Relaxed surfaces of YCo4Ga (Cmmm)

Miller indices refer to the conventional cell with roughly a = 4.9 Å, b = 8.5 Å, c = 4.0 Å. A slab's termination, or an adsorbate's site, needn't be the most stable one. Unless it was free, the lattice is the bulk crystal's, which may come from another functional.

A (010) slab (16 Co, 4 Ga and 4 Y atoms, net moment 0.6 μB), relaxed in r2SCAN with the first 12 atoms held:
24
Lattice="3.9908 0 0 0 4.8561 0 0 0 31.5752" pbc="T T F"
Ga 1.995 0 12.141
Y 0 2.428 12.141
Co 0 0 13.832
Co 1.995 1.214 14.387
Co 1.995 3.642 14.387
Co 0 2.428 14.942
Y 0 0 16.633
Ga 1.995 2.428 16.633
Co 0 2.428 18.324
Co 1.995 1.214 18.879
Co 1.995 3.642 18.879
Co 0 0 19.434
Y 0 0 7.712
Ga 1.995 2.428 7.718
Co 0 2.428 9.364
Co 1.995 1.204 9.92
Co 1.995 3.652 9.92
Co 0 0 10.443
Ga 1.995 0 21.103
Y 0 2.428 21.167
Co 0 0 22.932
Co 1.995 1.239 23.242
Co 1.995 3.617 23.242
Co 0 2.428 23.875

A (110) slab (24 Co, 6 Ga and 6 Y atoms), relaxed in r2SCAN with the first 12 atoms held:
36
Lattice="3.9908 0 0 0 10.2115 0 0 0 26.7836" pbc="T T F"
Co 0 4.951 11.922
Co 0 10.057 11.922
Co 1.995 0.911 12.726
Ga 1.995 3.464 12.726
Co 1.995 6.017 12.726
Ga 1.995 8.57 12.726
Co 0 1.977 13.53
Co 0 7.083 13.53
Co 1.995 2.066 14.862
Y 0 4.619 14.862
Co 1.995 7.172 14.862
Y 0 9.724 14.862
Co 0 2.523 7.926
Co 0 7.629 7.926
Ga 1.995 1.102 8.38
Ga 1.995 6.208 8.38
Co 1.995 3.657 8.5
Co 1.995 8.763 8.5
Co 0 4.815 9.112
Co 0 9.921 9.112
Y 0 2.319 10.599
Co 1.995 4.851 10.568
Y 0 7.425 10.599
Co 1.995 9.957 10.568
Co 0 2.159 16.209
Co 0 7.264 16.209
Ga 1.995 0.706 16.974
Co 1.995 3.237 16.994
Ga 1.995 5.811 16.974
Co 1.995 8.342 16.994
Co 0 4.373 17.87
Co 0 9.478 17.87
Co 1.995 4.44 18.994
Co 1.995 9.546 18.994
Y 0 1.89 19.063
Y 0 6.996 19.063

A (041) slab (48 Co, 12 Ga and 12 Y atoms), relaxed in r2SCAN:
72
Lattice="4.8561 0 0 0 18.3172 0 0 0 27.0428" pbc="T T F"
Y 0 0.073 7.831
Co 0 4.819 8.231
Co 2.428 14.066 8.438
Ga 2.428 16.585 8.622
Ga 0 7.338 8.683
Co 1.252 2.882 8.751
Co 3.604 2.882 8.751
Co 1.17 12.097 8.829
Co 3.686 12.097 8.829
Co 2.428 0.835 9.118
Co 0 9.968 9.068
Y 2.428 5.607 9.576
Y 0 14.854 9.659
Co 2.428 10.46 9.934
Co 0 1.404 10.075
Co 1.217 8.485 10.525
Co 3.639 8.485 10.525
Ga 0 3.951 10.641
Co 1.211 17.686 10.613
Co 3.645 17.686 10.613
Ga 2.428 13.122 10.683
Co 0 6.504 11.111
Co 2.428 15.698 11.125
Y 0 11.336 11.485
Y 2.428 2.174 11.587
Co 2.428 7.057 12.011
Co 0 16.226 12.091
Co 1.22 5.035 12.547
Co 3.636 5.035 12.547
Ga 2.428 9.629 12.465
Ga 0 0.454 12.556
Co 1.215 14.226 12.604
Co 3.641 14.226 12.604
Co 0 3.025 13.024
Co 2.428 12.203 13.041
Y 0 7.882 13.484
Y 2.428 17.043 13.559
Co 2.428 3.583 14.019
Co 0 12.722 14.001
Co 1.213 10.699 14.439
Co 3.643 10.699 14.439
Co 1.208 1.573 14.495
Co 3.648 1.573 14.495
Ga 2.428 6.154 14.486
Ga 0 15.296 14.578
Co 2.428 8.699 14.952
Co 0 17.868 15.031
Y 0 4.434 15.456
Y 2.428 13.59 15.557
Co 2.428 0.104 15.931
Co 0 9.227 15.918
Ga 2.428 2.657 16.402
Co 1.217 7.239 16.43
Co 3.639 7.239 16.43
Ga 0 11.803 16.36
Co 1.211 16.44 16.518
Co 3.645 16.44 16.518
Co 2.428 5.204 16.968
Co 0 14.465 17.109
Y 2.428 10.071 17.384
Y 0 1.001 17.467
Co 0 5.773 17.924
Co 2.428 14.957 17.975
Co 1.258 12.828 18.214
Co 3.598 12.828 18.214
Co 1.176 3.726 18.292
Co 3.68 3.726 18.292
Ga 0 8.34 18.42
Ga 2.428 17.587 18.36
Co 0 10.859 18.605
Co 2.428 1.789 18.812
Y 2.428 6.535 19.212

A (131) slab (40 Co, 10 Ga and 10 Y atoms), relaxed in r2SCAN:
60
Lattice="6.2856 0 0 1.316 12.8938 0 0 0 26.0402" pbc="T T F"
Co 1.526 1.974 7.895
Co 5.66 1.786 8.726
Ga 0.563 4.111 8.675
Y 3.687 4.066 8.703
Co 6.356 8.247 8.711
Y 4.319 10.5 8.731
Co 3.343 0.9 8.835
Ga 1.185 10.507 8.751
Co 1.839 6.435 8.862
Co 4.03 7.322 8.886
Co 2.449 12.757 8.853
Co 5.945 6.174 9.754
Co 6.569 12.613 9.77
Co 3.789 5.969 10.728
Co 4.438 12.39 10.745
Y 1.226 1.85 10.834
Co 1.543 5.104 10.833
Ga 4.379 1.861 10.881
Y 1.859 8.299 10.871
Ga 5.034 8.305 10.891
Co 2.168 11.503 10.884
Co 5.574 4.174 10.961
Co 6.197 10.626 11.01
Co 3.412 3.959 11.928
Co 4.044 10.378 11.959
Co 1.262 3.771 12.875
Co 1.901 10.208 12.925
Co 5.31 2.851 13.005
Ga 2.485 6.07 13.02
Y 5.628 6.07 13.02
Co 5.945 9.288 13.035
Ga 3.143 12.517 13.02
Y 6.286 12.517 13.02
Co 3.069 1.932 13.115
Co 3.707 8.368 13.165
Co 0.925 1.761 14.081
Co 1.557 8.181 14.112
Co 5.058 1.513 15.03
Ga 6.221 3.834 15.149
Co 5.681 7.966 15.079
Co 2.802 0.636 15.156
Y 3.11 3.84 15.17
Co 3.426 7.035 15.207
Y 3.744 10.289 15.206
Ga 6.876 10.278 15.159
Co 1.181 6.17 15.312
Co 1.847 12.643 15.295
Co 5.311 5.966 16.286
Co 6.002 12.42 16.269
Co 0.94 4.818 17.154
Co 3.131 5.704 17.178
Co 1.626 11.24 17.205
Co 3.836 12.276 17.187
Y 0.651 1.639 17.309
Ga 3.785 1.632 17.29
Co 4.899 3.893 17.328
Y 1.283 8.073 17.337
Co 5.595 10.353 17.314
Ga 4.406 8.028 17.365
Co 3.444 10.165 18.145
